Relaxed structures from a DFT study of Cl on S's site in free-standing monolayer WS2 (2H) under 2% biaxial compression

They can include metastable forms and reference structures, such as a clean host or a free molecule. Learned potentials proposed many of the starting structures, and made any amorphous part.

A slab (ClS71W36, charge +2, net moment 1 μB), relaxed in r2SCAN+rVV10:
108
Lattice="18.6395 0 0 -9.3197 16.1423 0 0 0 19" pbc="T T F"
S -0.001 1.793 7.925
S 3.1 1.806 7.884
S 6.211 1.794 7.875
S 9.318 1.794 7.869
S 12.431 1.798 7.873
S 15.542 1.804 7.882
S -1.558 4.473 7.884
S 1.561 4.471 7.883
S 4.657 4.482 7.876
S 7.767 4.487 7.87
S 10.876 4.483 7.869
S 13.98 4.483 7.878
S -3.105 7.168 7.872
S -0.002 7.162 7.877
S 3.108 7.171 7.875
S 6.215 7.171 7.87
S 9.318 7.173 7.868
S 12.428 7.175 7.87
S -4.663 9.863 7.869
S -1.552 9.863 7.87
S 1.556 9.859 7.868
S 4.66 9.864 7.869
S 7.769 9.867 7.869
S 10.874 9.863 7.87
S -6.216 12.559 7.873
S -3.109 12.555 7.87
S -0.002 12.554 7.867
S 3.112 12.559 7.868
S 6.22 12.555 7.874
S 9.319 12.556 7.877
S -7.779 15.245 7.885
S 1.559 15.246 7.869
S 7.782 15.248 7.882
S -4.671 15.25 7.876
S -1.555 15.25 7.869
S 4.669 15.251 7.878
W 3.099 0.007 9.469
W 6.209 -0.001 9.459
W 9.323 0 9.454
W 12.427 0.006 9.458
W 15.545 0.005 9.468
W 1.571 2.7 9.477
W 4.665 2.693 9.468
W 7.768 2.694 9.457
W 10.872 2.69 9.457
W 13.98 2.69 9.467
W 17.067 2.702 9.476
W 0.004 5.37 9.469
W 3.11 5.383 9.468
W 6.212 5.379 9.459
W 9.324 5.38 9.456
W 12.424 5.384 9.459
W 15.529 5.382 9.468
W -4.657 8.07 9.457
W -1.555 8.069 9.458
W 1.552 8.067 9.458
W 4.665 8.071 9.457
W 7.767 8.074 9.456
W 10.871 8.068 9.456
W -6.214 10.763 9.457
W -3.11 10.758 9.455
W 0.004 10.759 9.453
W 3.107 10.764 9.454
W 6.214 10.758 9.457
W 9.322 10.758 9.459
W 1.553 13.45 9.453
W 10.873 13.445 9.468
W -4.661 13.453 9.459
W -1.554 13.455 9.454
W 4.666 13.45 9.458
W 7.767 13.452 9.468
W 9.321 16.12 9.477
S 6.222 1.791 11.046
S 9.318 1.792 11.042
S 12.42 1.795 11.047
S 7.77 4.487 11.043
S 10.873 4.482 11.044
S -3.107 7.179 11.048
S -0.002 7.174 11.047
S 3.111 7.182 11.046
S 6.217 7.174 11.044
S 9.318 7.173 11.042
S 12.426 7.178 11.044
S -4.661 9.864 11.042
S -1.551 9.867 11.04
S 1.556 9.864 11.041
S 4.658 9.865 11.042
S 7.767 9.864 11.044
S 10.876 9.86 11.043
S 6.212 12.547 11.047
S -6.208 12.551 11.048
S -3.104 12.553 11.04
S -0.001 12.554 11.039
S 3.107 12.557 11.041
S -4.661 15.245 11.048
S -1.551 15.247 11.041
S 1.555 15.243 11.041
S 4.66 15.245 11.045
Cl 0 1.793 11.133
S 3.122 1.796 11.059
S 15.521 1.793 11.06
S -1.559 4.497 11.058
S 1.563 4.494 11.06
S 4.666 4.488 11.053
S 13.971 4.488 11.051
S 9.319 12.545 11.052
S -7.759 15.232 11.058
S 7.762 15.235 11.061

A slab (ClS71W36, charge +1), relaxed in r2SCAN+rVV10:
108
Lattice="18.6395 0 0 -9.3197 16.1423 0 0 0 19" pbc="T T F"
S 0 1.793 7.924
S 3.1 1.805 7.884
S 6.211 1.796 7.873
S 9.321 1.795 7.869
S 12.43 1.796 7.875
S 15.54 1.805 7.885
S -1.56 4.472 7.884
S 1.56 4.472 7.884
S 4.659 4.483 7.877
S 7.767 4.484 7.87
S 10.874 4.484 7.87
S 13.981 4.483 7.878
S -3.107 7.17 7.874
S 0.001 7.163 7.878
S 3.108 7.17 7.874
S 6.214 7.173 7.87
S 9.32 7.174 7.869
S 12.426 7.173 7.87
S -4.661 9.863 7.869
S -1.553 9.861 7.869
S 1.555 9.861 7.87
S 4.662 9.864 7.87
S 7.768 9.864 7.871
S 10.872 9.864 7.87
S -6.217 12.556 7.874
S -3.11 12.556 7.869
S 0.001 12.555 7.868
S 3.111 12.556 7.87
S 6.218 12.556 7.875
S 9.32 12.555 7.878
S -7.78 15.246 7.885
S -1.556 15.247 7.869
S 1.557 15.247 7.87
S 7.781 15.245 7.886
S -4.669 15.25 7.877
S 4.671 15.25 7.879
W 3.098 0.005 9.468
W 6.212 0.002 9.457
W 9.32 0 9.454
W 12.429 0.002 9.459
W 15.543 0.005 9.47
W 1.572 2.701 9.475
W 4.664 2.692 9.467
W 7.768 2.692 9.456
W 10.873 2.692 9.456
W 13.977 2.692 9.468
W 17.068 2.701 9.476
W 0 5.37 9.469
W 3.111 5.382 9.467
W 6.216 5.381 9.458
W 9.32 5.381 9.455
W 12.424 5.382 9.459
W 15.529 5.383 9.468
W -1.554 8.068 9.458
W 1.555 8.069 9.458
W 4.662 8.071 9.456
W 7.768 8.07 9.455
W 10.873 8.07 9.455
W 13.978 8.07 9.456
W -3.107 10.761 9.453
W 0.001 10.76 9.453
W 3.108 10.761 9.454
W 6.215 10.759 9.457
W 9.32 10.758 9.459
W 12.426 10.759 9.456
W 7.768 13.448 9.469
W 10.873 13.447 9.467
W -4.662 13.452 9.458
W -1.554 13.452 9.452
W 1.555 13.452 9.453
W 4.664 13.452 9.459
W 9.32 16.121 9.477
S 6.221 1.792 11.045
S 9.32 1.793 11.04
S 12.419 1.793 11.046
S 7.77 4.484 11.042
S 10.87 4.484 11.042
S -3.11 7.181 11.046
S 0 7.174 11.045
S 3.11 7.181 11.046
S 6.216 7.176 11.042
S 9.32 7.174 11.04
S 12.424 7.176 11.042
S -4.659 9.864 11.04
S -1.553 9.866 11.039
S 1.554 9.866 11.04
S 4.66 9.864 11.041
S 7.767 9.861 11.043
S 10.874 9.861 11.042
S -6.208 12.548 11.045
S 6.21 12.548 11.047
S -3.105 12.554 11.039
S 0 12.555 11.037
S 3.106 12.555 11.04
S -4.659 15.245 11.044
S -1.552 15.244 11.039
S 1.553 15.244 11.04
S 4.661 15.245 11.046
Cl 0 1.794 11.132
S 3.121 1.795 11.057
S 15.519 1.794 11.059
S -1.561 4.496 11.058
S 1.561 4.495 11.058
S 4.669 4.488 11.05
S 13.972 4.489 11.051
S 9.321 12.545 11.051
S -7.759 15.233 11.058
S 7.762 15.233 11.059

A slab (ClS71W36, net moment 1 μB), relaxed in r2SCAN+rVV10:
108
Lattice="18.6395 0 0 -9.3197 16.1423 0 0 0 19" pbc="T T F"
S 3.13 1.789 7.755
S 6.225 1.791 7.785
S 9.327 1.793 7.799
S 12.434 1.793 7.814
S 15.55 1.801 7.843
S -1.563 4.451 7.832
S 1.561 4.505 7.756
S 4.669 4.489 7.781
S 7.776 4.486 7.792
S 10.88 4.484 7.807
S 13.986 4.479 7.822
S -3.106 7.162 7.817
S -0.007 7.163 7.804
S 3.11 7.185 7.785
S 6.22 7.181 7.792
S 9.325 7.177 7.803
S 12.43 7.172 7.812
S -4.662 9.863 7.812
S -1.557 9.861 7.806
S 1.552 9.866 7.798
S 4.663 9.87 7.799
S 7.771 9.87 7.807
S 10.873 9.868 7.812
S -6.223 12.561 7.817
S -3.111 12.553 7.806
S 0 12.554 7.803
S 3.11 12.559 7.806
S 6.217 12.561 7.814
S 9.319 12.562 7.822
S -4.672 15.244 7.804
S -1.553 15.243 7.798
S 1.559 15.246 7.806
S -7.799 15.252 7.832
S 4.672 15.252 7.822
S 7.782 15.256 7.843
S -0.017 1.783 7.855
W 1.595 2.713 9.298
W 3.094 0.017 9.384
W 6.212 0.003 9.378
W 9.319 -0.001 9.385
W 12.426 -0.001 9.399
W 15.535 0.001 9.424
W 18.629 0 9.448
W 4.668 2.69 9.361
W 7.768 2.691 9.378
W 10.872 2.69 9.391
W 13.975 2.689 9.411
W 17.081 2.681 9.448
W 0.008 5.36 9.384
W 3.11 5.387 9.361
W 6.218 5.383 9.372
W 9.322 5.381 9.385
W 12.427 5.38 9.399
W 15.533 5.375 9.412
W -4.659 8.069 9.397
W -1.551 8.068 9.393
W 1.556 8.068 9.378
W 4.662 8.071 9.378
W 7.768 8.072 9.385
W 10.874 8.071 9.393
W -6.214 10.762 9.397
W -3.106 10.761 9.393
W 0 10.759 9.386
W 3.106 10.76 9.385
W 6.213 10.76 9.391
W 9.32 10.762 9.399
W 7.763 13.447 9.411
W -4.661 13.454 9.393
W -1.555 13.452 9.386
W 1.553 13.451 9.389
W 4.66 13.451 9.399
W 10.869 13.454 9.412
S 3.091 1.818 10.946
S 1.567 4.457 10.946
S 4.661 4.484 10.946
S 6.208 1.798 10.96
S 9.313 1.793 10.969
S 12.412 1.791 10.986
S 15.504 1.792 11.011
S -1.545 4.499 10.999
S 7.763 4.484 10.963
S 10.867 4.483 10.976
S 13.973 4.487 10.994
S -3.103 7.179 10.984
S 0.01 7.162 10.965
S 3.109 7.167 10.96
S 6.212 7.17 10.963
S 9.317 7.172 10.973
S 12.425 7.175 10.981
S -4.658 9.865 10.98
S -1.549 9.864 10.976
S 1.554 9.858 10.967
S 4.657 9.858 10.969
S 7.764 9.859 10.976
S 10.874 9.862 10.981
S 3.101 12.549 10.975
S 6.204 12.543 10.986
S 9.319 12.547 10.994
S -6.207 12.555 10.984
S -3.105 12.558 10.976
S -0.002 12.553 10.971
S -7.748 15.245 10.999
S -1.558 15.248 10.967
S 1.546 15.243 10.975
S 4.65 15.239 10.992
S 7.751 15.221 11.011
S -4.665 15.26 10.965
Cl -0.138 1.714 11.245

A slab (ClS71W36, net moment 1 μB), relaxed in r2SCAN+rVV10:
108
Lattice="18.6395 0 0 -9.3197 16.1423 0 0 0 19" pbc="T T F"
S 3.09 1.801 7.844
S 6.205 1.794 7.818
S 9.313 1.793 7.803
S 12.416 1.792 7.789
S 15.511 1.791 7.761
S -1.562 4.504 7.761
S 1.562 4.453 7.834
S 4.653 4.479 7.825
S 7.758 4.485 7.81
S 10.864 4.487 7.795
S 13.97 4.489 7.785
S -3.111 7.185 7.789
S 0.006 7.163 7.809
S 3.105 7.163 7.82
S 6.209 7.173 7.815
S 9.313 7.178 7.806
S 12.419 7.181 7.795
S -4.663 9.871 7.803
S -1.552 9.866 7.802
S 1.556 9.861 7.81
S 4.661 9.864 7.815
S 7.765 9.869 7.815
S 10.868 9.871 7.81
S -6.218 12.562 7.818
S -3.111 12.559 7.809
S 0 12.555 7.806
S 3.111 12.554 7.81
S 6.222 12.562 7.82
S 9.32 12.563 7.825
S -1.559 15.247 7.809
S 1.553 15.244 7.802
S 4.672 15.246 7.809
S -7.782 15.256 7.844
S -4.672 15.252 7.825
S 7.798 15.253 7.834
S 0.016 1.784 7.858
W 17.045 2.715 9.306
W 0.011 -0.001 9.449
W 3.103 0.002 9.426
W 6.213 0 9.402
W 9.32 0 9.389
W 12.427 0.004 9.382
W 15.546 0.018 9.389
W 1.559 2.681 9.449
W 4.663 2.689 9.415
W 7.767 2.691 9.395
W 10.872 2.692 9.381
W 13.972 2.691 9.366
W -3.111 5.387 9.366
W -0.009 5.36 9.389
W 3.105 5.376 9.415
W 6.212 5.381 9.402
W 9.317 5.382 9.388
W 12.421 5.384 9.376
W -1.557 8.069 9.382
W 1.551 8.069 9.397
W 4.658 8.07 9.401
W 7.765 8.072 9.397
W 10.871 8.073 9.389
W 13.977 8.071 9.381
W -6.213 10.761 9.395
W -3.106 10.761 9.389
W 0 10.76 9.39
W 3.106 10.762 9.397
W 6.213 10.763 9.401
W 9.319 10.763 9.402
W -7.764 13.449 9.415
W -4.66 13.452 9.402
W -1.553 13.452 9.392
W 1.555 13.453 9.39
W 4.661 13.455 9.397
W 7.77 13.455 9.415
S 3.134 1.792 11.015
S 6.226 1.792 10.989
S 9.326 1.794 10.973
S 12.43 1.799 10.964
S 15.547 1.819 10.953
S -1.568 4.46 10.953
S 1.545 4.499 11.002
S 4.666 4.487 10.997
S 7.772 4.484 10.98
S 10.876 4.485 10.967
S 13.977 4.485 10.951
S -3.109 7.168 10.964
S -0.011 7.162 10.969
S 3.103 7.179 10.988
S 6.214 7.176 10.985
S 9.322 7.173 10.976
S 12.426 7.171 10.967
S -4.657 9.859 10.973
S -1.554 9.859 10.971
S 1.549 9.865 10.98
S 4.657 9.866 10.984
S 7.765 9.863 10.985
S 10.875 9.86 10.98
S -6.205 12.545 10.989
S 9.32 12.548 10.997
S -3.102 12.55 10.978
S 0.002 12.554 10.975
S 3.104 12.559 10.98
S 6.207 12.556 10.988
S -7.751 15.222 11.015
S -4.651 15.24 10.995
S -1.547 15.244 10.978
S 1.558 15.249 10.971
S 7.75 15.245 11.002
S 4.665 15.261 10.969
Cl 0.131 1.718 11.239

A slab (ClS71W36, net moment 1 μB), relaxed in HSE06:
108
Lattice="18.5744 0 0 -9.2872 16.0859 0 0 0 19" pbc="T T F"
S 3.124 1.775 7.75
S 1.551 4.498 7.75
S 6.205 1.783 7.782
S 9.295 1.786 7.797
S 12.392 1.787 7.815
S -1.559 4.433 7.838
S 4.653 4.474 7.776
S 7.75 4.47 7.789
S 10.844 4.469 7.806
S 13.938 4.463 7.824
S -3.096 7.137 7.819
S -0.008 7.14 7.804
S 12.387 7.148 7.813
S 3.099 7.162 7.782
S 6.198 7.157 7.789
S 9.294 7.153 7.801
S -4.646 9.829 7.813
S -1.552 9.826 7.807
S 1.546 9.833 7.797
S 4.647 9.838 7.798
S 7.744 9.838 7.806
S 10.836 9.834 7.813
S -6.202 12.517 7.819
S -3.101 12.509 7.807
S -0.001 12.511 7.802
S 3.1 12.516 7.805
S 6.196 12.519 7.815
S 9.287 12.52 7.824
S -7.775 15.2 7.838
S -4.655 15.189 7.804
S -1.547 15.189 7.797
S 1.554 15.193 7.805
S 4.656 15.199 7.824
S -0.019 1.776 7.857
S 15.498 1.795 7.85
S 7.756 15.204 7.85
W 1.594 2.707 9.283
W 3.085 0.013 9.381
W 6.191 0.003 9.372
W 9.286 -0.001 9.379
W 12.382 -0.001 9.395
W 15.479 0 9.424
W 4.652 2.68 9.351
W 7.741 2.682 9.37
W 10.834 2.681 9.386
W 13.925 2.681 9.409
W 0.005 5.346 9.381
W 3.099 5.37 9.351
W 6.197 5.365 9.362
W 9.289 5.363 9.378
W 12.384 5.362 9.395
W 15.479 5.357 9.41
W -4.643 8.042 9.394
W -1.546 8.04 9.39
W 1.551 8.041 9.372
W 4.645 8.044 9.37
W 7.741 8.044 9.378
W 10.836 8.044 9.389
W -6.192 10.725 9.394
W -3.096 10.724 9.389
W 0 10.722 9.382
W 3.095 10.723 9.379
W 6.191 10.723 9.386
W 9.287 10.725 9.395
W -4.645 13.407 9.39
W -1.549 13.405 9.382
W 1.547 13.404 9.384
W 4.643 13.404 9.395
W 7.736 13.4 9.41
W 10.831 13.407 9.41
W 18.565 0.003 9.452
W 17.024 2.671 9.452
S 3.08 1.813 10.932
S 6.186 1.793 10.947
S 1.563 4.44 10.931
S 4.645 4.469 10.931
S 3.099 7.141 10.947
S 9.279 1.788 10.958
S 12.367 1.785 10.977
S 15.445 1.786 11.005
S -1.538 4.487 10.992
S 7.735 4.469 10.95
S 10.828 4.468 10.966
S 13.923 4.472 10.987
S 0.011 7.14 10.957
S 6.19 7.145 10.95
S 9.284 7.147 10.962
S -3.093 7.155 10.977
S 12.381 7.151 10.973
S -4.641 9.831 10.972
S -1.544 9.83 10.967
S 1.549 9.824 10.957
S 4.64 9.823 10.958
S 7.736 9.824 10.967
S 10.835 9.828 10.973
S -6.184 12.511 10.977
S -3.093 12.515 10.967
S -0.002 12.51 10.962
S 3.09 12.505 10.966
S 6.181 12.499 10.977
S 9.287 12.502 10.987
S -7.717 15.192 10.992
S -4.645 15.206 10.957
S -1.553 15.196 10.957
S 1.54 15.19 10.965
S 4.631 15.185 10.985
S 7.721 15.164 11.005
Cl -0.157 1.697 11.25

A slab (ClS71W36, charge -1), relaxed in r2SCAN+rVV10:
108
Lattice="18.6395 0 0 -9.3197 16.1423 0 0 0 19" pbc="T T F"
S -0.029 1.777 7.579
S 3.121 1.789 7.574
S 6.224 1.791 7.618
S 9.33 1.794 7.644
S 1.557 4.497 7.574
S 4.672 4.49 7.612
S 7.778 4.486 7.635
S -0.01 7.164 7.634
S 3.11 7.184 7.618
S 6.221 7.183 7.635
S -1.559 9.859 7.649
S 1.553 9.868 7.637
S 4.666 9.873 7.644
S -3.113 12.552 7.649
S 0.001 12.555 7.644
S -4.673 15.241 7.634
S -1.55 15.243 7.637
S 12.442 1.792 7.661
S 15.59 1.816 7.735
S -1.563 4.414 7.691
S 10.883 4.484 7.658
S 13.984 4.48 7.672
S -3.105 7.151 7.665
S 9.327 7.178 7.653
S 12.43 7.172 7.664
S -4.665 9.862 7.661
S 7.772 9.872 7.658
S 10.874 9.868 7.664
S -6.232 12.567 7.665
S 3.116 12.564 7.653
S 6.22 12.568 7.661
S 9.319 12.56 7.672
S 1.566 15.248 7.653
S -7.832 15.271 7.691
S 4.687 15.26 7.675
S 7.816 15.283 7.736
W 1.53 2.675 9.083
W 3.097 0.022 9.208
W 6.208 0.003 9.211
W 9.319 0 9.227
W 12.433 0 9.249
W 4.659 2.691 9.185
W 7.764 2.689 9.217
W 10.876 2.686 9.239
W 0.014 5.36 9.208
W 3.107 5.378 9.185
W 6.215 5.381 9.209
W 9.32 5.38 9.233
W -4.654 8.067 9.247
W -1.548 8.063 9.234
W 1.554 8.064 9.211
W 4.657 8.068 9.217
W 7.766 8.071 9.233
W 10.875 8.072 9.245
W -6.213 10.767 9.247
W -3.107 10.761 9.237
W 0 10.759 9.226
W 3.106 10.76 9.227
W 6.211 10.765 9.239
W -4.664 13.46 9.233
W -1.555 13.452 9.226
W 1.553 13.451 9.232
W 4.664 13.456 9.249
W 15.538 0.003 9.289
W 0.015 0.135 9.32
W -1.431 2.635 9.319
W 13.967 2.701 9.262
W 12.429 5.38 9.251
W 15.527 5.366 9.263
W 9.321 10.763 9.251
W 7.77 13.435 9.263
W 10.857 13.453 9.263
S 3.045 1.825 10.754
S 6.192 1.798 10.792
S 9.308 1.792 10.811
S 12.415 1.79 10.84
S 1.551 4.413 10.753
S -1.518 4.484 10.84
S 4.65 4.478 10.775
S 7.756 4.481 10.804
S 10.865 4.482 10.825
S 13.974 4.486 10.849
S -3.094 7.172 10.83
S 0.015 7.152 10.799
S 3.101 7.153 10.792
S 6.205 7.166 10.804
S 9.315 7.171 10.821
S 12.428 7.176 10.833
S -4.655 9.867 10.827
S -1.547 9.861 10.816
S 1.553 9.852 10.804
S 4.654 9.854 10.811
S 7.761 9.858 10.825
S 10.876 9.864 10.833
S 3.101 12.548 10.818
S 6.205 12.546 10.84
S 9.32 12.549 10.849
S -6.208 12.567 10.831
S -3.106 12.562 10.816
S -0.003 12.553 10.812
S 1.545 15.243 10.818
S 4.651 15.24 10.849
S -7.748 15.275 10.841
S -4.671 15.269 10.799
S -1.564 15.251 10.804
S 15.522 1.807 10.851
S 7.774 15.229 10.851
Cl -0.252 1.65 11.426

A slab (ClS71W36, charge -1, net moment 2 μB), relaxed in r2SCAN+rVV10:
108
Lattice="18.6395 0 0 -9.3197 16.1423 0 0 0 19" pbc="T T F"
S 15.52 1.791 7.65
S -1.568 4.471 7.642
S 1.567 4.471 7.643
S -0.001 1.773 7.675
S 3.117 1.792 7.651
S 6.217 1.791 7.666
S 9.318 1.793 7.67
S 12.421 1.79 7.665
S 4.665 4.485 7.664
S 7.768 4.486 7.668
S 10.869 4.486 7.668
S 13.973 4.485 7.663
S -3.109 7.175 7.662
S -0.001 7.158 7.667
S 3.108 7.175 7.663
S 6.215 7.18 7.672
S 9.319 7.181 7.675
S 12.422 7.18 7.671
S -4.665 9.87 7.678
S -1.555 9.864 7.67
S 1.553 9.864 7.67
S 4.663 9.87 7.678
S 7.768 9.876 7.685
S 10.869 9.876 7.685
S -6.224 12.57 7.692
S -3.113 12.557 7.678
S -0.001 12.554 7.674
S 3.11 12.557 7.678
S 6.222 12.57 7.692
S 9.319 12.572 7.702
S -4.676 15.248 7.685
S -1.557 15.244 7.673
S 1.555 15.244 7.673
S 4.674 15.248 7.684
S -7.809 15.272 7.731
S 7.807 15.272 7.731
W 1.565 2.671 9.205
W 4.665 2.69 9.247
W 13.973 2.69 9.246
W 17.072 2.67 9.204
W -0.001 5.343 9.235
W 3.107 5.379 9.242
W 15.531 5.379 9.241
W -1.554 8.065 9.248
W 1.552 8.065 9.249
W 3.1 0.021 9.275
W 6.211 0.002 9.258
W 9.319 -0.001 9.255
W 12.426 0.002 9.257
W 15.537 0.02 9.274
W 7.765 2.691 9.253
W 10.873 2.691 9.253
W 6.215 5.383 9.252
W 9.319 5.382 9.255
W 12.423 5.383 9.251
W -4.658 8.069 9.255
W 4.657 8.069 9.256
W 7.765 8.075 9.262
W 10.873 8.075 9.261
W -6.213 10.767 9.269
W -3.106 10.761 9.26
W -0.001 10.758 9.255
W 3.104 10.761 9.26
W 6.211 10.767 9.269
W 9.319 10.768 9.276
W -7.769 13.456 9.292
W -4.66 13.455 9.27
W -1.555 13.451 9.259
W 1.552 13.451 9.259
W 4.658 13.455 9.27
W 7.767 13.456 9.292
W -0.001 0.067 9.359
S 3.097 1.813 10.843
S 6.211 1.797 10.841
S 9.319 1.795 10.837
S 12.427 1.797 10.84
S 15.54 1.813 10.842
S -1.551 4.448 10.818
S 1.549 4.448 10.819
S 4.657 4.485 10.83
S 7.765 4.485 10.839
S 10.873 4.485 10.838
S 13.981 4.485 10.829
S -0.001 7.143 10.82
S -3.101 7.164 10.835
S 3.099 7.164 10.836
S 6.21 7.172 10.841
S 9.319 7.173 10.843
S 12.428 7.172 10.841
S -4.656 9.86 10.845
S -1.551 9.855 10.84
S 1.549 9.855 10.84
S 4.654 9.86 10.845
S -3.102 12.553 10.848
S -0.001 12.551 10.841
S 3.1 12.553 10.848
S -1.554 15.247 10.841
S 1.552 15.247 10.84
S -4.659 15.256 10.85
S 4.657 15.256 10.849
S 7.762 9.864 10.853
S 10.875 9.863 10.853
S -6.204 12.554 10.862
S 6.202 12.554 10.862
S 9.319 12.555 10.873
S -7.747 15.243 10.884
S 7.744 15.243 10.883
Cl -0.001 1.632 11.358

A slab (ClS71W36, charge -1), relaxed in HSE06:
108
Lattice="18.5744 0 0 -9.2872 16.0859 0 0 0 19" pbc="T T F"
S -0.037 1.767 7.62
S 3.118 1.779 7.58
S 6.205 1.785 7.628
S 1.552 4.491 7.58
S 4.658 4.477 7.621
S 7.754 4.472 7.646
S -0.01 7.141 7.646
S 3.101 7.162 7.628
S 6.202 7.16 7.646
S 1.547 9.835 7.649
S -4.655 15.187 7.646
S -1.544 15.189 7.649
S 9.299 1.788 7.655
S 12.399 1.786 7.676
S -1.557 4.397 7.708
S 10.847 4.469 7.671
S 13.939 4.464 7.688
S -3.093 7.125 7.682
S 12.389 7.148 7.678
S 9.297 7.155 7.666
S -4.648 9.828 7.675
S -1.554 9.825 7.662
S 4.65 9.84 7.655
S 7.747 9.84 7.671
S 10.837 9.836 7.678
S -6.212 12.525 7.682
S -3.103 12.509 7.662
S 0.001 12.512 7.656
S 3.105 12.52 7.665
S 6.199 12.525 7.676
S 9.287 12.52 7.688
S -7.806 15.22 7.708
S 1.56 15.195 7.665
S 4.669 15.207 7.69
S 15.535 1.808 7.753
S 7.786 15.231 7.753
W 1.538 2.674 9.081
W 3.089 0.025 9.214
W 6.188 0.004 9.217
W 9.286 0 9.234
W 4.644 2.682 9.189
W 7.738 2.681 9.223
W 10.837 2.678 9.247
W 0.018 5.344 9.215
W 3.097 5.361 9.189
W 6.195 5.364 9.214
W 9.289 5.362 9.24
W -1.542 8.036 9.243
W 1.55 8.037 9.217
W 4.643 8.041 9.223
W 7.741 8.044 9.24
W -3.095 10.724 9.246
W 0 10.722 9.234
W 3.096 10.723 9.234
W 6.19 10.727 9.247
W -4.647 13.414 9.242
W -1.549 13.406 9.234
W 1.548 13.405 9.24
W 12.387 0 9.258
W 15.479 0 9.303
W 0.01 0.118 9.342
W -1.442 2.631 9.342
W 13.919 2.69 9.274
W 15.476 5.346 9.276
W 12.387 5.362 9.26
W -4.638 8.04 9.257
W 10.838 8.045 9.254
W -6.191 10.73 9.257
W 9.289 10.727 9.26
W 4.646 13.409 9.258
W 7.742 13.39 9.274
W 10.82 13.411 9.275
S 3.035 1.824 10.753
S 6.171 1.794 10.792
S 9.275 1.787 10.814
S 12.369 1.784 10.844
S 1.55 4.397 10.753
S 4.635 4.463 10.774
S 7.729 4.466 10.805
S 10.827 4.467 10.828
S -3.082 7.149 10.835
S 0.018 7.128 10.802
S 3.091 7.128 10.792
S 6.185 7.141 10.805
S 9.283 7.146 10.824
S 12.385 7.152 10.837
S -4.638 9.833 10.832
S -1.541 9.827 10.82
S 1.548 9.818 10.807
S 4.637 9.819 10.814
S 7.734 9.824 10.828
S 10.838 9.83 10.837
S -6.185 12.524 10.835
S -3.095 12.519 10.82
S -0.003 12.509 10.815
S 3.088 12.503 10.822
S 6.182 12.5 10.844
S -4.653 15.218 10.801
S -1.558 15.199 10.807
S 1.538 15.19 10.822
S 15.457 1.797 10.861
S -1.508 4.477 10.851
S 13.926 4.471 10.855
S 9.287 12.506 10.855
S -7.712 15.224 10.851
S 4.629 15.184 10.856
S 7.738 15.169 10.861
Cl -0.286 1.624 11.42

A slab (ClS71W36, charge -1, net moment 2 μB), relaxed in HSE06:
108
Lattice="18.5744 0 0 -9.2872 16.0859 0 0 0 19" pbc="T T F"
S 3.116 1.776 7.633
S 15.459 1.776 7.632
S -1.561 4.469 7.616
S 1.562 4.468 7.617
S 4.65 4.469 7.649
S 13.924 4.469 7.648
S 0 7.14 7.649
S -3.099 7.154 7.648
S 3.1 7.154 7.648
S 0 1.759 7.677
S 6.199 1.782 7.653
S 9.287 1.785 7.657
S 12.376 1.782 7.652
S 7.742 4.469 7.655
S 10.832 4.47 7.655
S 6.195 7.156 7.658
S 9.287 7.156 7.663
S 12.38 7.156 7.658
S -4.648 9.837 7.666
S -1.549 9.833 7.657
S 1.55 9.833 7.657
S 4.648 9.837 7.666
S 7.743 9.841 7.674
S 10.832 9.842 7.674
S -6.202 12.526 7.683
S -3.101 12.514 7.668
S 0 12.512 7.662
S 3.101 12.514 7.668
S 6.202 12.525 7.683
S 9.288 12.527 7.693
S -7.783 15.218 7.728
S -4.658 15.193 7.675
S -1.55 15.19 7.662
S 1.55 15.19 7.661
S 4.658 15.193 7.675
S 7.784 15.218 7.728
W 6.192 0.001 9.242
W 9.287 -0.001 9.239
W 12.383 0.002 9.241
W 1.571 2.676 9.173
W 4.65 2.679 9.226
W 7.74 2.681 9.236
W 10.835 2.681 9.235
W 13.924 2.679 9.225
W 17.003 2.677 9.172
W 0 5.332 9.21
W -3.095 5.361 9.219
W 3.095 5.361 9.219
W 6.194 5.364 9.233
W 9.287 5.363 9.237
W 12.381 5.364 9.232
W -4.642 8.042 9.237
W -1.548 8.038 9.229
W 1.548 8.038 9.229
W 4.642 8.042 9.237
W 7.739 8.046 9.245
W 10.836 8.046 9.245
W -3.094 10.723 9.244
W 0 10.721 9.238
W 3.094 10.723 9.243
W -1.548 13.404 9.244
W 1.548 13.404 9.243
W 3.091 0.015 9.262
W 15.484 0.015 9.261
W -6.19 10.728 9.253
W 6.191 10.728 9.253
W 9.287 10.729 9.261
W -7.741 13.408 9.279
W -4.642 13.408 9.256
W 4.643 13.408 9.255
W 7.741 13.408 9.279
W 0 0.053 9.359
S 3.083 1.812 10.813
S 6.189 1.792 10.817
S 9.287 1.789 10.816
S 12.385 1.792 10.816
S 15.492 1.812 10.812
S -1.54 4.434 10.79
S 1.54 4.434 10.79
S 4.639 4.469 10.803
S 7.738 4.469 10.815
S 10.837 4.469 10.815
S 13.935 4.469 10.803
S -3.089 7.138 10.81
S 0 7.121 10.795
S 3.089 7.138 10.81
S 6.188 7.146 10.818
S 9.287 7.147 10.821
S 12.387 7.146 10.818
S -4.638 9.824 10.824
S -1.544 9.819 10.817
S 1.544 9.819 10.817
S 4.638 9.824 10.824
S 7.736 9.827 10.832
S 10.839 9.827 10.832
S -6.181 12.508 10.842
S -3.089 12.509 10.828
S 0 12.507 10.821
S 3.09 12.509 10.828
S 6.181 12.508 10.842
S -4.639 15.202 10.831
S -1.547 15.194 10.821
S 1.547 15.194 10.821
S 4.639 15.202 10.83
S 9.287 12.507 10.856
S -7.712 15.182 10.869
S 7.712 15.182 10.868
Cl 0 1.576 11.384
